Relaxed structures from a DFT study of the reaction In(CH3)3(g) + NH2* → NH(In(CH3)2)* + CH4(g) (exchange with a surface group; the two bonds swap partners) at a surface Al atom on otherwise clean AlN(10-10)

They can include metastable forms and reference structures, such as a clean host or a free molecule. Learned potentials proposed many of the starting structures, and made any amorphous part.

A slab (Al48H19N49), relaxed in r2SCAN+rVV10 with the first 48 atoms held:
116
Lattice="12.4152 0 0 0 9.9456 0 0 0 25" pbc="T T F"
H 0 4.48 6
H 3.104 4.48 6
H 6.208 4.48 6
H 9.311 4.48 6
H 0 9.453 6
H 3.104 9.453 6
H 6.208 9.453 6
H 9.311 9.453 6
H 0 2.213 6.542
H 3.104 2.213 6.542
H 6.208 2.213 6.542
H 9.311 2.213 6.542
H 0 7.186 6.542
H 3.104 7.186 6.542
H 6.208 7.186 6.542
H 9.311 7.186 6.542
Al 0 0 7.501
Al 3.104 0 7.501
Al 6.208 0 7.501
Al 9.311 0 7.501
N 0 1.898 7.501
N 3.104 1.898 7.501
N 6.208 1.898 7.501
N 9.311 1.898 7.501
Al 0 4.973 7.501
Al 3.104 4.973 7.501
Al 6.208 4.973 7.501
Al 9.311 4.973 7.501
N 0 6.871 7.501
N 3.104 6.871 7.501
N 6.208 6.871 7.501
N 9.311 6.871 7.501
Al 1.552 2.486 8.397
Al 4.656 2.486 8.397
Al 7.76 2.486 8.397
Al 10.863 2.486 8.397
N 1.552 4.385 8.397
N 4.656 4.385 8.397
N 7.76 4.385 8.397
N 10.863 4.385 8.397
Al 1.552 7.459 8.397
Al 4.656 7.459 8.397
Al 7.76 7.459 8.397
Al 10.863 7.459 8.397
N 1.552 9.357 8.397
N 4.656 9.357 8.397
N 7.76 9.357 8.397
N 10.863 9.357 8.397
N 1.557 1.882 10.179
N 4.656 1.874 10.166
N 7.754 1.882 10.179
N 10.863 1.879 10.185
Al 1.552 4.932 10.196
Al 4.656 4.941 10.185
Al 7.76 4.932 10.196
Al 10.863 4.934 10.201
N 1.552 6.843 10.178
N 4.656 6.849 10.178
N 7.759 6.843 10.179
N 10.863 6.846 10.18
Al 1.551 9.918 10.195
Al 4.656 9.916 10.193
Al 7.76 9.918 10.195
Al 10.863 9.913 10.198
Al 0 7.455 11.047
Al 3.101 7.461 11.036
Al 6.211 7.461 11.036
Al 9.312 7.455 11.047
Al 0.007 2.479 11.056
Al 3.122 2.468 11.068
Al 6.189 2.468 11.068
Al 9.304 2.479 11.056
N 0.004 4.366 11.095
N 3.118 4.364 11.089
N 6.194 4.364 11.089
N 9.308 4.366 11.095
N 0.001 9.34 11.088
N 3.103 9.339 11.081
N 6.209 9.339 11.082
N 9.311 9.34 11.088
N 0.008 1.858 12.896
N 3.122 1.874 12.862
N 6.189 1.874 12.864
N 9.303 1.858 12.896
Al 3.065 4.919 12.908
Al 6.246 4.919 12.908
N 0.004 6.822 12.883
N 3.109 6.816 12.88
N 6.203 6.816 12.879
N 9.308 6.822 12.883
Al 3.098 9.929 12.948
Al 6.213 9.929 12.948
Al 0.003 4.918 12.97
Al 9.309 4.919 12.969
Al 0.001 9.902 12.962
Al 9.31 9.902 12.961
Al 1.582 2.575 13.55
Al 7.73 2.576 13.548
Al 10.863 2.591 13.533
Al 1.555 7.571 13.52
Al 4.656 7.605 13.476
Al 7.757 7.571 13.519
Al 10.863 7.563 13.524
N 1.561 4.337 13.739
N 4.656 4.335 13.732
N 7.751 4.338 13.739
N 10.863 4.341 13.736
N 1.557 9.317 13.72
N 4.655 9.337 13.703
N 7.755 9.317 13.72
N 10.863 9.312 13.725
Al 4.655 2.416 13.843
H 4.655 4.623 14.712
N 4.646 2.01 15.591
H 4.646 1.055 15.915
H 4.658 2.642 16.375

A slab (Al48C3H28InN49), relaxed in r2SCAN+rVV10 with the first 48 atoms held:
129
Lattice="12.4152 0 0 0 9.9456 0 0 0 25" pbc="T T F"
H 0 4.48 6
H 3.104 4.48 6
H 6.208 4.48 6
H 9.311 4.48 6
H 0 9.453 6
H 3.104 9.453 6
H 6.208 9.453 6
H 9.311 9.453 6
H 0 2.213 6.542
H 3.104 2.213 6.542
H 6.208 2.213 6.542
H 9.311 2.213 6.542
H 0 7.186 6.542
H 3.104 7.186 6.542
H 6.208 7.186 6.542
H 9.311 7.186 6.542
Al 0 0 7.501
Al 3.104 0 7.501
Al 6.208 0 7.501
Al 9.311 0 7.501
N 0 1.898 7.501
N 3.104 1.898 7.501
N 6.208 1.898 7.501
N 9.311 1.898 7.501
Al 0 4.973 7.501
Al 3.104 4.973 7.501
Al 6.208 4.973 7.501
Al 9.311 4.973 7.501
N 0 6.871 7.501
N 3.104 6.871 7.501
N 6.208 6.871 7.501
N 9.311 6.871 7.501
Al 1.552 2.486 8.397
Al 4.656 2.486 8.397
Al 7.76 2.486 8.397
Al 10.863 2.486 8.397
N 1.552 4.385 8.397
N 4.656 4.385 8.397
N 7.76 4.385 8.397
N 10.863 4.385 8.397
Al 1.552 7.459 8.397
Al 4.656 7.459 8.397
Al 7.76 7.459 8.397
Al 10.863 7.459 8.397
N 1.552 9.357 8.397
N 4.656 9.357 8.397
N 7.76 9.357 8.397
N 10.863 9.357 8.397
N 4.643 1.874 10.149
N 7.769 1.874 10.149
N 1.562 1.886 10.2
N 10.852 1.885 10.198
Al 1.551 4.93 10.201
Al 4.653 4.95 10.182
Al 7.769 4.945 10.183
Al 10.855 4.935 10.206
N 1.559 6.844 10.186
N 4.662 6.848 10.188
N 7.767 6.841 10.174
N 10.855 6.848 10.186
Al 1.55 9.918 10.2
Al 4.655 9.911 10.183
Al 7.764 9.912 10.185
Al 10.86 9.916 10.199
Al 6.208 2.481 10.984
Al 3.112 7.463 11.048
Al 12.411 7.454 11.048
N 6.204 9.307 11.031
Al 3.137 2.464 11.088
Al 9.276 2.466 11.094
Al 12.41 2.481 11.062
N 0 4.368 11.104
N 3.122 4.36 11.104
N 6.205 4.379 11.074
N 9.293 4.357 11.106
Al 6.237 7.441 11.071
Al 9.293 7.462 11.081
N 0.001 9.341 11.092
N 3.105 9.348 11.094
N 9.312 9.351 11.084
N 6.204 1.839 12.672
Al 6.23 9.902 12.839
N 12.409 1.862 12.906
Al 3.073 4.917 12.92
Al 6.237 4.944 12.869
Al 9.31 4.925 12.944
N 0.007 6.825 12.89
N 3.13 6.82 12.906
N 6.237 6.826 12.932
N 9.289 6.823 12.889
N 3.159 1.879 12.953
N 9.248 1.883 12.952
Al 12.408 4.924 12.979
Al 3.107 9.924 12.962
Al 9.286 9.916 12.954
Al 12.405 9.899 12.968
Al 1.567 2.584 13.541
Al 10.831 2.589 13.546
Al 1.559 7.573 13.524
Al 4.687 7.619 13.503
Al 10.846 7.56 13.509
Al 4.82 2.388 13.741
Al 7.59 2.431 13.74
N 1.56 4.342 13.749
N 4.673 4.287 13.728
N 10.848 4.346 13.749
N 1.557 9.322 13.728
N 10.848 9.312 13.724
N 4.682 9.367 13.703
N 7.73 9.365 13.679
N 7.726 4.306 13.775
Al 7.796 7.566 13.822
H 4.696 4.62 14.692
N 6.152 2.09 15.208
H 6.186 1.087 15.41
H 8.917 8.167 15.657
In 7.61 4.951 15.847
C 8.19 7.364 15.86
H 6.105 2.544 16.116
H 5.136 6.211 16.096
H 7.365 7.854 16.383
H 10.134 4.225 16.548
H 8.738 6.786 16.62
C 5.643 5.435 16.679
H 9.064 2.841 16.816
H 4.961 4.589 16.791
C 9.167 3.922 16.949
H 5.808 5.852 17.675
H 9.128 4.133 18.018

A slab (Al48C3H28InN49), relaxed in r2SCAN+rVV10 with the first 48 atoms held:
129
Lattice="12.4152 0 0 0 9.9456 0 0 0 25" pbc="T T F"
H 0 4.48 6
H 3.104 4.48 6
H 6.208 4.48 6
H 9.311 4.48 6
H 0 9.453 6
H 3.104 9.453 6
H 6.208 9.453 6
H 9.311 9.453 6
H 0 2.213 6.542
H 3.104 2.213 6.542
H 6.208 2.213 6.542
H 9.311 2.213 6.542
H 0 7.186 6.542
H 3.104 7.186 6.542
H 6.208 7.186 6.542
H 9.311 7.186 6.542
Al 0 0 7.501
Al 3.104 0 7.501
Al 6.208 0 7.501
Al 9.311 0 7.501
N 0 1.898 7.501
N 3.104 1.898 7.501
N 6.208 1.898 7.501
N 9.311 1.898 7.501
Al 0 4.973 7.501
Al 3.104 4.973 7.501
Al 6.208 4.973 7.501
Al 9.311 4.973 7.501
N 0 6.871 7.501
N 3.104 6.871 7.501
N 6.208 6.871 7.501
N 9.311 6.871 7.501
Al 1.552 2.486 8.397
Al 4.656 2.486 8.397
Al 7.76 2.486 8.397
Al 10.863 2.486 8.397
N 1.552 4.385 8.397
N 4.656 4.385 8.397
N 7.76 4.385 8.397
N 10.863 4.385 8.397
Al 1.552 7.459 8.397
Al 4.656 7.459 8.397
Al 7.76 7.459 8.397
Al 10.863 7.459 8.397
N 1.552 9.357 8.397
N 4.656 9.357 8.397
N 7.76 9.357 8.397
N 10.863 9.357 8.397
N 1.543 1.874 10.149
N 4.668 1.874 10.149
N 7.75 1.886 10.2
N 10.875 1.885 10.198
Al 1.542 4.946 10.183
Al 4.658 4.95 10.182
Al 7.76 4.93 10.202
Al 10.871 4.936 10.206
N 1.545 6.841 10.174
N 4.65 6.848 10.188
N 7.753 6.844 10.186
N 10.872 6.848 10.186
Al 1.547 9.912 10.185
Al 4.656 9.911 10.183
Al 7.761 9.918 10.2
Al 10.867 9.916 10.199
Al 3.103 2.481 10.985
Al 6.2 7.463 11.048
Al 9.316 7.454 11.048
N 3.107 9.306 11.031
Al 0.035 2.467 11.094
Al 6.175 2.464 11.088
Al 9.316 2.481 11.062
N 0.019 4.357 11.106
N 3.107 4.379 11.076
N 6.189 4.36 11.104
N 9.312 4.368 11.104
Al 3.075 7.441 11.071
Al 0.019 7.462 11.082
N 6.207 9.348 11.094
N 9.311 9.341 11.092
N -0.001 9.351 11.083
N 3.108 1.839 12.672
Al 3.081 9.902 12.839
N 9.317 1.862 12.906
Al 0.001 4.925 12.944
Al 3.074 4.944 12.87
Al 6.238 4.917 12.921
N 0.024 6.823 12.89
N 3.075 6.826 12.932
N 6.182 6.82 12.905
N 9.306 6.825 12.89
N 0.063 1.882 12.951
N 6.152 1.879 12.953
Al 9.319 4.924 12.978
Al 0.025 9.916 12.954
Al 6.205 9.924 12.961
Al 9.321 9.9 12.967
Al 7.744 2.584 13.541
Al 10.895 2.588 13.546
Al 4.625 7.62 13.502
Al 7.753 7.573 13.522
Al 10.881 7.561 13.51
Al 1.721 2.429 13.739
Al 4.492 2.388 13.742
N 4.639 4.287 13.73
N 7.751 4.342 13.749
N 10.878 4.346 13.749
N 7.754 9.322 13.727
N 10.879 9.313 13.723
N 1.581 9.366 13.679
N 4.629 9.367 13.703
N 1.585 4.305 13.775
Al 1.517 7.567 13.823
H 4.616 4.619 14.694
N 3.158 2.086 15.208
H 3.123 1.083 15.407
H 0.406 8.168 15.677
In 1.689 4.939 15.85
C 1.137 7.366 15.863
H 3.205 2.539 16.117
H 4.162 6.189 16.126
H 1.973 7.853 16.372
H 11.572 4.236 16.551
H 0.605 6.786 16.633
C 3.653 5.406 16.698
H 0.211 2.838 16.803
H 4.333 4.557 16.801
C 0.122 3.919 16.946
H 3.485 5.811 17.698
H 0.168 4.121 18.017

A slab (Al48C3H28InN49), relaxed in r2SCAN+rVV10 with the first 48 atoms held:
129
Lattice="12.4152 0 0 0 9.9456 0 0 0 25" pbc="T T F"
H 0 4.48 6
H 3.104 4.48 6
H 6.208 4.48 6
H 9.311 4.48 6
H 0 9.453 6
H 3.104 9.453 6
H 6.208 9.453 6
H 9.311 9.453 6
H 0 2.213 6.542
H 3.104 2.213 6.542
H 6.208 2.213 6.542
H 9.311 2.213 6.542
H 0 7.186 6.542
H 3.104 7.186 6.542
H 6.208 7.186 6.542
H 9.311 7.186 6.542
Al 0 0 7.501
Al 3.104 0 7.501
Al 6.208 0 7.501
Al 9.311 0 7.501
N 0 1.898 7.501
N 3.104 1.898 7.501
N 6.208 1.898 7.501
N 9.311 1.898 7.501
Al 0 4.973 7.501
Al 3.104 4.973 7.501
Al 6.208 4.973 7.501
Al 9.311 4.973 7.501
N 0 6.871 7.501
N 3.104 6.871 7.501
N 6.208 6.871 7.501
N 9.311 6.871 7.501
Al 1.552 2.486 8.397
Al 4.656 2.486 8.397
Al 7.76 2.486 8.397
Al 10.863 2.486 8.397
N 1.552 4.385 8.397
N 4.656 4.385 8.397
N 7.76 4.385 8.397
N 10.863 4.385 8.397
Al 1.552 7.459 8.397
Al 4.656 7.459 8.397
Al 7.76 7.459 8.397
Al 10.863 7.459 8.397
N 1.552 9.357 8.397
N 4.656 9.357 8.397
N 7.76 9.357 8.397
N 10.863 9.357 8.397
N 1.543 1.874 10.149
N 4.668 1.874 10.149
N 7.75 1.886 10.2
N 10.875 1.885 10.198
Al 1.542 4.946 10.183
Al 4.658 4.95 10.182
Al 7.76 4.93 10.201
Al 10.871 4.936 10.206
N 1.545 6.841 10.174
N 4.649 6.848 10.188
N 7.753 6.845 10.186
N 10.872 6.848 10.186
Al 1.547 9.912 10.185
Al 4.656 9.911 10.183
Al 7.761 9.918 10.2
Al 10.867 9.916 10.199
Al 3.103 2.481 10.984
Al 6.199 7.463 11.048
Al 9.316 7.454 11.048
N 3.107 9.306 11.031
Al 0.035 2.466 11.094
Al 6.175 2.464 11.088
Al 9.317 2.481 11.062
N 0.019 4.357 11.106
N 3.107 4.379 11.075
N 6.19 4.36 11.104
N 9.312 4.368 11.104
Al 3.075 7.441 11.071
Al 0.019 7.462 11.082
N 6.207 9.348 11.094
N 9.311 9.341 11.092
N -0.001 9.351 11.084
N 3.108 1.839 12.672
Al 3.081 9.902 12.839
N 9.318 1.862 12.906
Al 0.002 4.925 12.944
Al 3.074 4.945 12.869
Al 6.239 4.917 12.92
N 0.023 6.823 12.889
N 3.075 6.826 12.932
N 6.182 6.82 12.906
N 9.305 6.825 12.89
N 0.064 1.883 12.952
N 6.152 1.879 12.953
Al 9.319 4.924 12.979
Al 0.025 9.916 12.954
Al 6.205 9.924 12.961
Al 9.322 9.9 12.967
Al 7.745 2.584 13.541
Al 10.895 2.588 13.546
Al 4.624 7.619 13.503
Al 7.753 7.573 13.524
Al 10.881 7.56 13.509
Al 1.721 2.43 13.739
Al 4.492 2.389 13.741
N 4.639 4.287 13.728
N 7.751 4.342 13.749
N 10.878 4.346 13.749
N 7.755 9.322 13.728
N 10.879 9.313 13.723
N 1.581 9.366 13.68
N 4.63 9.367 13.703
N 1.586 4.305 13.775
Al 1.515 7.567 13.824
H 4.616 4.62 14.692
N 3.16 2.088 15.208
H 3.126 1.085 15.408
H 0.394 8.168 15.669
In 1.701 4.94 15.849
C 1.121 7.363 15.859
H 3.208 2.54 16.118
H 4.153 6.23 16.103
H 1.948 7.844 16.388
H 11.593 4.201 16.534
H 0.574 6.774 16.612
C 3.664 5.438 16.682
H 0.257 2.83 16.831
H 4.362 4.604 16.785
C 0.143 3.911 16.949
H 3.494 5.844 17.681
H 0.17 4.137 18.015

A slab (Al48H19N49), relaxed in r2SCAN+rVV10 with the first 48 atoms held:
116
Lattice="12.4152 0 0 0 9.9456 0 0 0 25" pbc="T T F"
H 0 4.48 6
H 3.104 4.48 6
H 6.208 4.48 6
H 9.311 4.48 6
H 0 9.453 6
H 3.104 9.453 6
H 6.208 9.453 6
H 9.311 9.453 6
H 0 2.213 6.542
H 3.104 2.213 6.542
H 6.208 2.213 6.542
H 9.311 2.213 6.542
H 0 7.186 6.542
H 3.104 7.186 6.542
H 6.208 7.186 6.542
H 9.311 7.186 6.542
Al 0 0 7.501
Al 3.104 0 7.501
Al 6.208 0 7.501
Al 9.311 0 7.501
N 0 1.898 7.501
N 3.104 1.898 7.501
N 6.208 1.898 7.501
N 9.311 1.898 7.501
Al 0 4.973 7.501
Al 3.104 4.973 7.501
Al 6.208 4.973 7.501
Al 9.311 4.973 7.501
N 0 6.871 7.501
N 3.104 6.871 7.501
N 6.208 6.871 7.501
N 9.311 6.871 7.501
Al 1.552 2.486 8.397
Al 4.656 2.486 8.397
Al 7.76 2.486 8.397
Al 10.863 2.486 8.397
N 1.552 4.385 8.397
N 4.656 4.385 8.397
N 7.76 4.385 8.397
N 10.863 4.385 8.397
Al 1.552 7.459 8.397
Al 4.656 7.459 8.397
Al 7.76 7.459 8.397
Al 10.863 7.459 8.397
N 1.552 9.357 8.397
N 4.656 9.357 8.397
N 7.76 9.357 8.397
N 10.863 9.357 8.397
N 1.564 1.887 10.202
N 4.646 1.874 10.153
N 7.77 1.874 10.152
N 10.85 1.884 10.202
Al 1.552 4.928 10.201
Al 4.651 4.943 10.181
Al 7.77 4.933 10.191
Al 10.857 4.927 10.207
N 1.555 6.844 10.183
N 4.645 6.846 10.174
N 7.767 6.84 10.174
N 10.863 6.845 10.181
Al 1.55 9.92 10.201
Al 4.657 9.918 10.187
Al 7.765 9.917 10.188
Al 10.858 9.919 10.204
Al 6.213 2.481 11
Al 6.21 7.443 11.02
Al 3.102 7.466 11.041
Al 12.412 7.455 11.048
N 6.209 9.31 11.047
Al 3.14 2.466 11.093
Al 9.273 2.471 11.11
Al 12.41 2.481 11.065
N 0.005 4.368 11.102
N 3.121 4.361 11.106
N 6.194 4.376 11.066
N 9.305 4.359 11.1
Al 9.312 7.458 11.052
N 0 9.341 11.094
N 9.308 9.347 11.101
N 3.107 9.351 11.097
N 6.22 1.836 12.694
N 12.413 1.862 12.908
Al 3.074 4.92 12.923
Al 6.264 4.925 12.881
N 0.004 6.826 12.887
N 3.119 6.823 12.895
N 6.19 6.82 12.865
N 9.307 6.813 12.88
Al 6.23 9.916 12.872
N 3.168 1.888 12.962
N 9.24 1.872 12.975
Al 9.286 4.897 12.976
Al 12.408 4.922 12.975
Al 3.108 9.935 12.967
Al 9.294 9.92 12.988
Al 12.409 9.903 12.97
Al 1.57 2.59 13.543
Al 1.554 7.576 13.521
Al 4.666 7.63 13.475
Al 7.753 7.553 13.515
Al 10.855 7.561 13.521
Al 10.83 2.588 13.552
N 4.672 4.308 13.74
N 7.73 4.347 13.741
N 10.858 4.343 13.743
N 1.56 9.324 13.729
N 7.735 9.3 13.723
N 10.857 9.311 13.734
N 4.681 9.368 13.715
Al 4.834 2.407 13.759
Al 7.588 2.541 13.768
N 1.562 4.348 13.75
H 4.724 4.631 14.708
N 6.16 2.165 15.227
H 6.182 1.194 15.539
H 6.169 2.737 16.066

A slab (Al48C2H24InN49), relaxed in r2SCAN+rVV10 with the first 48 atoms held:
124
Lattice="12.4152 0 0 0 9.9456 0 0 0 25" pbc="T T F"
H 0 4.48 6
H 3.104 4.48 6
H 6.208 4.48 6
H 9.311 4.48 6
H 0 9.453 6
H 3.104 9.453 6
H 6.208 9.453 6
H 9.311 9.453 6
H 0 2.213 6.542
H 3.104 2.213 6.542
H 6.208 2.213 6.542
H 9.311 2.213 6.542
H 0 7.186 6.542
H 3.104 7.186 6.542
H 6.208 7.186 6.542
H 9.311 7.186 6.542
Al 0 0 7.501
Al 3.104 0 7.501
Al 6.208 0 7.501
Al 9.311 0 7.501
N 0 1.898 7.501
N 3.104 1.898 7.501
N 6.208 1.898 7.501
N 9.311 1.898 7.501
Al 0 4.973 7.501
Al 3.104 4.973 7.501
Al 6.208 4.973 7.501
Al 9.311 4.973 7.501
N 0 6.871 7.501
N 3.104 6.871 7.501
N 6.208 6.871 7.501
N 9.311 6.871 7.501
Al 1.552 2.486 8.397
Al 4.656 2.486 8.397
Al 7.76 2.486 8.397
Al 10.863 2.486 8.397
N 1.552 4.385 8.397
N 4.656 4.385 8.397
N 7.76 4.385 8.397
N 10.863 4.385 8.397
Al 1.552 7.459 8.397
Al 4.656 7.459 8.397
Al 7.76 7.459 8.397
Al 10.863 7.459 8.397
N 1.552 9.357 8.397
N 4.656 9.357 8.397
N 7.76 9.357 8.397
N 10.863 9.357 8.397
N 4.639 1.874 10.143
N 7.771 1.875 10.149
N 1.57 1.888 10.205
N 10.859 1.885 10.194
Al 1.551 4.929 10.204
Al 4.653 4.95 10.183
Al 7.77 4.945 10.184
Al 10.856 4.938 10.209
N 1.552 6.844 10.187
N 4.651 6.847 10.178
N 7.767 6.838 10.17
N 10.849 6.847 10.192
Al 1.553 9.92 10.201
Al 4.655 9.913 10.183
Al 7.764 9.909 10.187
Al 10.862 9.912 10.198
Al 6.201 2.478 10.974
Al 3.106 7.468 11.042
N 6.202 9.306 11.029
Al 0.003 2.482 11.06
Al 3.148 2.462 11.103
Al 9.284 2.472 11.081
N 3.123 4.357 11.106
N 6.207 4.373 11.079
N 9.295 4.365 11.12
N 12.413 4.37 11.114
Al 6.229 7.441 11.051
Al 9.284 7.453 11.097
Al 12.405 7.452 11.053
N 0.003 9.341 11.092
N 9.315 9.339 11.077
N 3.106 9.355 11.1
N 6.166 1.819 12.649
Al 6.213 9.891 12.849
N 0.012 1.865 12.902
N 9.274 1.862 12.914
Al 3.068 4.923 12.915
Al 6.252 4.955 12.868
N 3.113 6.82 12.894
N 6.217 6.829 12.871
N 9.265 6.832 12.931
N 12.409 6.825 12.901
Al 9.301 9.898 12.938
N 3.19 1.894 12.988
Al 9.314 4.934 12.97
Al 12.406 4.923 12.993
Al -0.001 9.902 12.964
Al 3.117 9.934 12.977
Al 1.583 2.587 13.55
Al 10.842 2.575 13.526
Al 1.552 7.579 13.52
Al 4.678 7.607 13.473
Al 10.835 7.568 13.526
Al 7.595 2.308 13.669
N 4.678 4.328 13.74
N 1.561 9.327 13.731
N 4.678 9.346 13.715
N 10.859 9.321 13.723
N 7.739 9.396 13.674
Al 4.875 2.421 13.799
N 7.742 4.245 13.763
N 1.563 4.346 13.76
N 10.847 4.33 13.775
Al 7.722 7.585 13.851
H 4.656 4.649 14.709
N 6.306 2.37 15.234
C 7.435 7.031 15.762
H 6.272 1.598 15.895
In 7.475 4.085 15.851
H 6.599 6.31 15.902
H 8.3 6.663 16.325
H 7.093 7.921 16.304
H 9.395 4.684 17.635
C 8.4 4.263 17.765
H 8.468 3.28 18.229
H 7.803 4.926 18.387
